Relaxed point defects in Gd8Si4O19 (P1)

Each is one defect in a periodic cell, named by the atoms that it adds and removes. Nearby atoms may have rearranged, and its site needn't be the most stable one. Unless it was free, the lattice is the bulk crystal's, which may come from another functional.

One Si vacancy (Gd32O76Si15, net moment 28 μB), relaxed in r2SCAN:
123
Lattice="-6.7128 9.3618 -0.0002 -13.4707 7.9177 9.2853 -7.9059 26.6418 9.2851" pbc="T T T"
Si -1.238 1.454 0.813
O -3.969 4.759 1.428
O -7.002 10.698 2.13
O -7.909 14.851 2.4
Gd -7.224 8.318 2.571
O -4.829 9.582 2.678
O -5.165 7.001 3.024
Si -4.09 8.219 3.062
Gd -9.438 13.215 3.103
O -10.708 11.151 3.539
Gd -5.798 11.395 4.027
O -11.579 13.498 4.075
O -7.099 5.9 4.184
Gd -8.104 16.536 4.273
O -7.937 12.097 4.536
O -10.296 17.457 4.624
O -7.078 9.303 4.655
O -9.303 14.687 4.9
Gd -9.23 10.198 5.064
Gd -11.531 15.457 5.249
O -10.109 20.588 5.239
Si -5.079 14.871 5.435
Si -7.835 5.305 5.471
O -12.174 22.624 5.523
O -6.535 15.56 5.727
O -9.161 6.196 5.874
O -10.653 8.705 6.013
O -7.983 17.926 6.094
Gd -7.804 13.56 6.244
Si -13.291 18.532 6.213
O -12.242 19.772 6.26
O -13.368 14.48 6.625
O -12.553 17.168 6.587
Gd -10.09 18.477 6.639
O -10.733 24.615 6.609
O -9.46 11.973 6.941
O -14.642 18.828 7.087
O -12.119 28.239 7.17
Gd -14.116 12.117 7.278
O -10.435 15.981 7.341
Gd -11.185 21.483 7.358
O -8.953 22.775 7.41
O -11.905 11.028 7.731
Gd -16.221 17.135 7.75
Gd -13.178 26.485 7.673
O -9.056 20.191 7.768
Si -8.06 21.482 7.786
Si -10.783 12.163 7.866
O -13.394 21.964 8.031
O -17.659 15.205 8.14
O -14.707 24.497 8.224
Gd -12.624 15.343 8.649
Si -16.113 25.223 8.58
O -11.15 19.241 8.713
Gd -9.728 24.618 8.727
Gd -12.104 29.72 8.807
O -13.782 9.897 8.907
Gd -14.817 20.47 8.963
O -14.765 15.974 9.063
O -11.946 25.286 9.198
O -13.844 13.26 9.265
O -11.062 22.607 9.335
O -14.197 30.725 9.319
O -16.981 21.323 9.401
O -16.136 18.595 9.522
O -13.415 27.818 9.565
Gd -16.08 14.133 9.703
Gd -13.205 23.488 9.798
O -14.197 34.181 9.78
O -12.467 17.168 9.943
O -16.861 24.654 9.857
Si -11.882 18.702 10.032
O -9.7 26.557 9.97
Gd -18.305 19.245 10.073
Gd -15.475 28.629 10.15
O -13.239 19.541 10.423
O -10.514 28.937 10.376
O -14.648 21.958 10.709
Si -20.023 22.479 10.815
O -18.943 23.687 10.842
Gd -14.606 17.466 10.899
Gd -11.857 26.816 10.897
Si -17.204 31.83 10.877
O -16.17 33.083 10.954
O -19.29 21.113 11.219
O -17.517 27.949 11.226
O -16.374 30.511 11.159
Gd -14.069 31.683 11.401
O -16.204 15.843 11.501
Gd -16.861 22.342 11.452
O -13.328 25.115 11.64
O -18.55 32.048 11.774
Gd -17.934 25.551 11.916
O -14.272 29.349 11.937
O -15.396 26.79 12.004
O -17.203 19.986 12.058
O -15.769 24.179 12.378
Si -14.724 25.415 12.444
Gd -20.121 30.387 12.453
O -20.166 25.867 12.583
O -17.326 35.297 12.647
O -21.483 28.352 12.804
Si -20.003 38.586 13.213
O -17.893 23.213 13.335
Si -22.828 29.151 13.262
O -22.294 30.705 13.419
Gd -16.498 28.326 13.528
Gd -18.716 33.792 13.608
O -17.803 26.599 13.754
O -18.697 29.302 13.798
O -20.958 34.652 14.016
O -19.975 31.964 14.207
Gd -19.726 27.36 14.46
O -20.725 37.96 14.476
Gd -22.127 32.607 14.634
O -16.357 30.432 14.678
Gd -18.554 30.789 15.534
O -22.711 36.964 15.624
Gd -20.858 35.855 15.956
O -20.194 29.259 16.16
O -21.353 33.542 16.645
O -24.159 39.261 17.302
Si -26.858 42.846 17.858
